Relaxed structures: Mg2RhAl4Ge2

One point defect at a time was put into Mg2RhAl4Ge2: Ge vacancy; Rh-on-Ge antisite; Rh interstitial. The perfect cell has 36 atoms. Its lattice was held, and the atoms relaxed.

A neutral Ge vacancy in Mg2RhAl4Ge2 (C2/m), 36-atom cell, relaxed in PBEsol:
35
Lattice="-0.0045 8.1082 0.0088 8.1082 -0.0045 -0.0088 2.0387 -2.0387 -9.7416" pbc="T T T"
Rh 2.046 2.024 -9.734
Rh 6.079 6.057 -9.734
Al 2.047 -0.024 -8.325
Al 6.091 -0.016 -8.337
Al 4.064 2.019 -8.313
Al 8.12 2.013 -8.337
Al 6.085 4.04 -8.313
Al 2.043 4.051 -8.297
Al 4.053 6.061 -8.297
Al 8.128 6.056 -8.325
Ge 4.056 -0.022 -6.528
Ge 8.133 -0.029 -6.543
Ge 8.126 4.048 -6.528
Ge 4.048 4.055 -6.488
Mg 2.038 2.022 -5.94
Mg 6.084 2.02 -5.924
Mg 6.082 6.066 -5.94
Mg 2.03 6.074 -5.725
Mg 3.995 -0.053 -3.792
Mg 8.177 -0.073 -3.797
Mg 4.004 4.1 -3.774
Mg 8.157 4.109 -3.792
Ge 2.022 2.034 -3.233
Ge 6.082 2.022 -3.222
Ge 6.07 6.081 -3.233
Al 2.029 -0.041 -1.479
Al 2.026 4.105 -1.481
Al 3.998 6.078 -1.481
Al 8.145 6.075 -1.479
Al 6.079 -0.013 -1.432
Al 4.043 2.023 -1.428
Al 8.116 2.025 -1.432
Al 6.08 4.06 -1.428
Rh 4.046 4.058 0
Rh 0.006 8.098 -0.006

A neutral Rh-on-Ge antisite in Mg2RhAl4Ge2 (C2/m), 36-atom cell, relaxed in PBEsol:
36
Lattice="-0.0045 8.1082 0.0088 8.1082 -0.0045 -0.0088 2.0387 -2.0387 -9.7416" pbc="T T T"
Rh 6.107 -2.027 -9.728
Rh 10.135 -2.031 -9.745
Rh 10.131 1.997 -9.728
Al 2.045 -0.022 -8.297
Al 6.086 -0.006 -8.327
Al 4.074 2.016 -8.346
Al 8.11 2.018 -8.327
Al 2.041 4.049 -8.312
Al 6.088 4.029 -8.346
Al 4.054 6.063 -8.312
Al 8.126 6.059 -8.297
Ge 4.07 -0.003 -6.548
Ge 8.111 -0.008 -6.546
Ge 4.073 4.031 -6.527
Ge 8.107 4.033 -6.548
Mg 2.045 2.029 -5.929
Mg 6.079 2.025 -5.905
Mg 6.074 6.058 -5.929
Mg 2.038 6.066 -5.703
Mg 3.899 -0.153 -3.82
Mg 8.263 -0.16 -3.821
Mg 3.903 4.201 -3.813
Mg 8.257 4.205 -3.82
Ge 2.018 2.028 -3.217
Ge 6.083 2.021 -3.24
Ge 6.076 6.085 -3.217
Rh 2.024 6.079 -3.001
Al 2.027 -0.061 -1.464
Al 6.081 -0.013 -1.463
Al 4.043 2.019 -1.475
Al 8.117 2.023 -1.463
Al 2.02 4.108 -1.471
Al 6.084 4.061 -1.475
Al 3.995 6.083 -1.471
Al 8.165 6.077 -1.464
Rh 4.067 4.036 -0.017

A neutral Rh-on-Ge antisite in Mg2RhAl4Ge2 (C2/m), 36-atom cell, relaxed in r2SCAN:
36
Lattice="0.0007 8.1437 0.004 8.1437 0.0007 -0.004 2.0407 -2.0407 -9.6594" pbc="T T T"
Rh 6.125 -2.029 -9.642
Rh 10.173 2.019 -9.642
Al 6.104 -0.001 -8.255
Al 4.082 2.031 -8.267
Al 8.146 2.041 -8.255
Al 6.113 4.062 -8.267
Al 2.051 -0.019 -8.238
Al 2.045 4.078 -8.244
Al 4.066 6.1 -8.244
Al 8.163 6.093 -8.238
Ge 4.075 -0.002 -6.485
Ge 8.147 -0.003 -6.491
Ge 4.081 4.063 -6.465
Ge 8.146 4.069 -6.485
Mg 2.053 2.046 -5.909
Mg 6.098 2.046 -5.879
Mg 6.098 6.092 -5.909
Mg 2.048 6.096 -5.659
Mg 3.915 -0.15 -3.763
Mg 8.299 -0.154 -3.763
Mg 3.924 4.22 -3.761
Mg 8.295 4.229 -3.763
Ge 2.031 2.041 -3.195
Ge 6.108 2.037 -3.213
Ge 6.104 6.114 -3.195
Rh 2.038 6.106 -2.97
Al 2.039 -0.053 -1.456
Al 6.105 -0.009 -1.456
Al 4.062 2.033 -1.462
Al 8.153 2.039 -1.456
Al 2.035 4.119 -1.461
Al 6.112 4.083 -1.462
Al 4.025 6.109 -1.461
Al 8.197 6.105 -1.456
Rh 8.134 0.011 -0.008
Rh 4.086 4.059 -0.001

A neutral Rh interstitial in Mg2RhAl4Ge2 (C2/m), 36-atom cell, relaxed in PBEsol:
{"group": "C2/m", "cell": {"a": 11.473, "b": 11.46, "c": 10.159, "beta": 106.58}, "sites": [["Al", "8j", 0.0869, 0.1276, 0.8446], ["Al", "8j", 0.0898, 0.3757, 0.857], ["Al", "8j", 0.1612, 0.374, 0.1454], ["Al", "8j", 0.1664, 0.1264, 0.1532], ["Ge", "4i", 0.0807, 0.5, 0.3265], ["Ge", "4i", 0.0868, 0, 0.341], ["Ge", "8j", 0.1661, 0.2519, 0.6668], ["Mg", "4i", 0.1486, 0.5, 0.6054], ["Mg", "4i", 0.1568, 0, 0.6151], ["Mg", "8j", 0.0981, 0.253, 0.3902], ["Rh", "2a", 0, 0, 0], ["Rh", "4g", 0, 0.2484, 0], ["Rh", "4i", 0.2473, 0, 0.9963]]}

A neutral Rh interstitial in Mg2RhAl4Ge2 (C2/m), 36-atom cell, relaxed in r2SCAN:
{"group": "C2/m", "cell": {"a": 11.516, "b": 11.518, "c": 10.081, "beta": 106.67}, "sites": [["Al", "8j", 0.0871, 0.3725, 0.845], ["Al", "8j", 0.0901, 0.1246, 0.8565], ["Al", "8j", 0.1615, 0.1264, 0.1457], ["Al", "8j", 0.1661, 0.3737, 0.1529], ["Ge", "4i", 0.0807, 0, 0.3273], ["Ge", "4i", 0.0869, 0.5, 0.3423], ["Ge", "8j", 0.1662, 0.2482, 0.666], ["Mg", "4i", 0.1494, 0, 0.608], ["Mg", "4i", 0.1581, 0.5, 0.6185], ["Mg", "8j", 0.0971, 0.247, 0.3873], ["Rh", "2b", 0, 0.5, 0], ["Rh", "4g", 0, 0.2513, 0], ["Rh", "4i", 0.2478, 0.5, 0.9961]]}
